Relaxed structures from a DFT study of these cases:
- the step along [001] on the (110) surface of WSi2; C11b structure, unreconstructed, one layer high, from the vicinal (530) surface with terraces 9.1 Å wide
- the (530) surface of WSi2; C11b structure, unreconstructed, vicinal to (110)

They can include metastable forms, forms that only their symmetry keeps from distorting, and reference structures, such as a clean host or a free molecule. Many lattices were held, and may come from another functional.

A slab (64 Si and 32 W atoms), relaxed in PBEsol:
96
Lattice="7.8189 0 0 3.9095 9.3426 0 0 0 29" pbc="T T F"
Si 3.322 3.421 5.973
Si 8.406 3.421 5.973
W 5.864 3.338 6.161
Si 4.587 5.507 6.586
Si 7.142 5.507 6.586
W 9.774 5.494 6.674
Si 8.51 7.72 7.082
Si 11.037 7.72 7.082
W 5.864 7.651 7.219
Si 0.689 0.538 7.537
Si 3.22 0.538 7.537
W 5.864 0.578 7.685
Si 4.536 2.742 8.146
Si 7.192 2.742 8.146
W 1.955 2.758 8.19
Si 3.258 4.95 8.732
Si 8.471 4.95 8.732
W 5.864 4.944 8.807
Si 4.563 7.147 9.279
Si 7.166 7.147 9.279
W 9.774 7.136 9.334
Si 4.567 0.003 9.78
Si 7.161 0.003 9.78
W 5.864 9.341 9.847
Si 3.252 2.184 10.357
W 5.864 2.198 10.382
Si 8.477 2.184 10.357
W 1.955 4.383 10.944
Si 4.561 4.386 10.938
Si 7.168 4.386 10.938
Si 3.257 6.591 11.481
W 5.864 6.593 11.5
Si 8.471 6.591 11.481
Si 4.563 8.794 12.018
Si 7.165 8.794 12.018
W 9.774 8.793 12.034
W 1.955 1.648 12.583
Si 4.565 1.645 12.567
Si 7.163 1.645 12.567
Si 3.253 3.843 13.125
W 5.864 3.842 13.131
Si 8.476 3.843 13.125
Si 4.565 6.045 13.677
Si 7.164 6.045 13.677
W 9.774 6.041 13.678
W 5.864 8.243 14.226
Si 8.476 8.245 14.224
Si 11.071 8.245 14.224
Si 0.657 1.098 14.776
Si 3.252 1.098 14.776
W 5.864 1.1 14.774
W 1.955 3.301 15.322
Si 4.565 3.297 15.323
Si 7.164 3.297 15.323
Si 3.253 5.5 15.875
W 5.864 5.5 15.869
Si 8.476 5.5 15.875
Si 4.565 7.698 16.433
Si 7.163 7.698 16.433
W 9.774 7.695 16.417
W 1.955 0.549 16.966
Si 4.563 0.548 16.982
Si 7.165 0.548 16.982
W 5.864 2.749 17.5
Si 3.257 2.751 17.519
Si 8.471 2.751 17.519
Si 4.561 4.957 18.062
Si 7.168 4.957 18.062
W 9.774 4.959 18.056
W 5.864 7.144 18.618
Si 3.252 7.159 18.643
Si 8.477 7.159 18.643
W 5.864 0.002 19.153
Si 4.567 9.34 19.22
Si 7.161 9.34 19.22
W 1.955 2.207 19.666
Si 4.563 2.196 19.721
Si 7.166 2.196 19.721
W 5.864 4.399 20.193
Si 3.258 4.392 20.268
Si 8.471 4.392 20.268
W 9.774 6.585 20.81
Si 4.536 6.6 20.854
Si 7.192 6.6 20.854
W 5.864 8.764 21.315
Si 8.508 8.805 21.463
Si 11.039 8.805 21.463
W 5.864 1.692 21.781
Si 0.692 1.622 21.918
Si 3.218 1.622 21.918
W 1.955 3.849 22.326
Si 4.587 3.835 22.414
Si 7.142 3.835 22.414
W 5.864 6.005 22.839
Si 3.322 5.921 23.027
Si 8.406 5.921 23.027

A slab (46 Si and 23 W atoms), relaxed in PBEsol:
69
Lattice="7.8189 0 0 3.9095 9.3426 0 0 0 24.1" pbc="T T F"
Si 2.545 3.979 5.989
Si 5.274 3.979 5.989
W 7.819 3.897 6.174
Si 6.544 6.065 6.602
Si 9.094 6.065 6.602
W 3.909 6.055 6.689
Si 5.173 8.278 7.111
Si 10.465 8.278 7.111
W 7.819 8.208 7.242
Si 2.642 1.094 7.558
Si 5.177 1.094 7.558
W 7.819 1.136 7.705
W 3.909 3.314 8.202
Si 6.491 3.301 8.162
Si 9.146 3.301 8.162
Si 2.606 5.509 8.751
Si 5.213 5.509 8.751
W 7.819 5.502 8.824
Si 6.518 7.703 9.31
Si 9.12 7.703 9.31
W 3.909 7.691 9.357
Si 1.298 0.558 9.809
Si 6.521 0.558 9.809
W 3.909 0.554 9.866
Si 2.611 2.742 10.373
Si 5.207 2.742 10.373
W 7.819 2.757 10.395
W 3.909 4.942 10.959
Si 6.515 4.943 10.961
Si 9.123 4.943 10.961
Si 5.213 7.145 11.518
W 7.819 7.146 11.52
Si 10.425 7.145 11.518
W 0 0 12.05
Si 2.604 0 12.05
Si 5.215 0 12.05
Si 1.303 2.198 12.582
W 3.909 2.197 12.58
Si 6.516 2.198 12.582
Si 2.606 4.4 13.139
Si 5.213 4.4 13.139
W 7.819 4.401 13.141
W 3.909 6.585 13.705
Si 6.521 6.601 13.727
Si 9.117 6.601 13.727
W 7.819 8.788 14.234
Si 5.207 8.785 14.291
Si 10.431 8.785 14.291
W 7.819 1.651 14.743
Si 2.608 1.64 14.79
Si 5.211 1.64 14.79
W 3.909 3.841 15.276
Si 6.516 3.834 15.349
Si 9.122 3.834 15.349
Si 2.582 6.041 15.938
Si 5.237 6.041 15.938
W 7.819 6.029 15.898
W 3.909 8.206 16.395
Si 6.551 8.249 16.542
Si 9.086 8.249 16.542
W 3.909 1.134 16.858
Si 1.263 1.064 16.989
Si 6.555 1.064 16.989
W 7.819 3.287 17.411
Si 2.634 3.278 17.498
Si 5.185 3.278 17.498
W 3.909 5.446 17.926
Si 6.455 5.364 18.111
Si 9.183 5.364 18.111
